Relaxed structures: Y4Bi3

One point defect at a time was put into Y4Bi3: Y vacancy; Y-on-Bi antisite; Y interstitial. The perfect cell has 28 atoms. Its lattice was held, and the atoms relaxed.

Y4Bi3 (I-43d), relaxed in r2SCAN:
{"group": "I-43d", "cell": {"a": 9.376}, "sites": [["Bi", "12b", 0, 0.25, 0.875], ["Y", "16c", 0.0725, 0.4275, 0.5725]]}

Y4Bi3 (I-43d), relaxed in PBEsol:
{"group": "I-43d", "cell": {"a": 9.262}, "sites": [["Bi", "12b", 0, 0.25, 0.875], ["Y", "16c", 0.0732, 0.4268, 0.5732]]}

A neutral Y vacancy in Y4Bi3 (I-43d), 28-atom cell, relaxed in r2SCAN:
{"group": "R3", "cell": {"a": 13.26, "c": 16.24}, "sites": [["Bi", "9b", 0.0403, 0.8325, 0.2089], ["Bi", "9b", 0.0424, 0.2092, 0.4608], ["Bi", "9b", 0.0451, 0.216, 0.9623], ["Bi", "9b", 0.047, 0.8359, 0.7038], ["Y", "3a", 0, 0, 0.067], ["Y", "3a", 0, 0, 0.3231], ["Y", "3a", 0, 0, 0.5745], ["Y", "9b", 0.114, 0.732, 0.0606], ["Y", "9b", 0.1184, 0.3831, 0.8095], ["Y", "9b", 0.1206, 0.3809, 0.3102], ["Y", "9b", 0.1328, 0.7307, 0.5547]]}

A neutral Y vacancy in Y4Bi3 (I-43d), 28-atom cell, relaxed in PBEsol:
{"group": "R3", "cell": {"a": 13.098, "c": 16.041}, "sites": [["Bi", "9b", 0.0399, 0.8319, 0.2088], ["Bi", "9b", 0.0419, 0.2094, 0.4605], ["Bi", "9b", 0.0449, 0.2157, 0.9623], ["Bi", "9b", 0.047, 0.8377, 0.7045], ["Y", "3a", 0, 0, 0.0683], ["Y", "3a", 0, 0, 0.3234], ["Y", "3a", 0, 0, 0.5735], ["Y", "9b", 0.1134, 0.7308, 0.0604], ["Y", "9b", 0.1176, 0.3833, 0.8094], ["Y", "9b", 0.1206, 0.3813, 0.3098], ["Y", "9b", 0.1318, 0.7306, 0.5548]]}

A neutral Y-on-Bi antisite in Y4Bi3 (I-43d), 28-atom cell, relaxed in r2SCAN:
{"group": "P-4", "cell": {"a": 9.376, "c": 9.376}, "sites": [["Bi", "1b", 0, 0, 0.5], ["Bi", "2g", 0, 0.5, 0.2564], ["Bi", "4h", 0.1277, 0.7524, 0.8737], ["Bi", "4h", 0.2509, 0.3779, 0.6299], ["Y", "1c", 0.5, 0.5, 0], ["Y", "4h", 0.0683, 0.6785, 0.5541], ["Y", "4h", 0.0739, 0.8173, 0.1961], ["Y", "4h", 0.1687, 0.4272, 0.953], ["Y", "4h", 0.3185, 0.4253, 0.3076]]}

A neutral Y-on-Bi antisite in Y4Bi3 (I-43d), 28-atom cell, relaxed in PBEsol:
{"group": "P-4", "cell": {"a": 9.262, "c": 9.262}, "sites": [["Bi", "1b", 0, 0, 0.5], ["Bi", "2g", 0, 0.5, 0.2565], ["Bi", "4h", 0.1299, 0.7526, 0.8742], ["Bi", "4h", 0.2512, 0.3771, 0.6309], ["Y", "1c", 0.5, 0.5, 0], ["Y", "4h", 0.0692, 0.6775, 0.5538], ["Y", "4h", 0.0749, 0.8187, 0.1973], ["Y", "4h", 0.1652, 0.427, 0.9528], ["Y", "4h", 0.32, 0.4241, 0.3087]]}

A neutral Y interstitial in Y4Bi3 (I-43d), 28-atom cell, relaxed in r2SCAN:
{"group": "P-4", "cell": {"a": 9.376, "c": 9.376}, "sites": [["Bi", "1b", 0, 0, 0.5], ["Bi", "1c", 0.5, 0.5, 0], ["Bi", "2g", 0, 0.5, 0.7498], ["Bi", "4h", 0.1336, 0.2634, 0.125], ["Bi", "4h", 0.253, 0.6202, 0.3781], ["Y", "1a", 0, 0, 0], ["Y", "4h", 0.0704, 0.3247, 0.4456], ["Y", "4h", 0.0754, 0.1888, 0.7685], ["Y", "4h", 0.1737, 0.5874, 0.054], ["Y", "4h", 0.3209, 0.5702, 0.7005]]}

A neutral Y interstitial in Y4Bi3 (I-43d), 28-atom cell, relaxed in PBEsol:
{"group": "P-4", "cell": {"a": 9.262, "c": 9.262}, "sites": [["Bi", "1b", 0, 0, 0.5], ["Bi", "1c", 0.5, 0.5, 0], ["Bi", "2g", 0, 0.5, 0.7506], ["Bi", "4h", 0.1335, 0.263, 0.1259], ["Bi", "4h", 0.2523, 0.6191, 0.3785], ["Y", "1a", 0, 0, 0], ["Y", "4h", 0.0712, 0.3253, 0.4471], ["Y", "4h", 0.0777, 0.1883, 0.7695], ["Y", "4h", 0.1737, 0.5872, 0.0534], ["Y", "4h", 0.322, 0.5697, 0.7008]]}
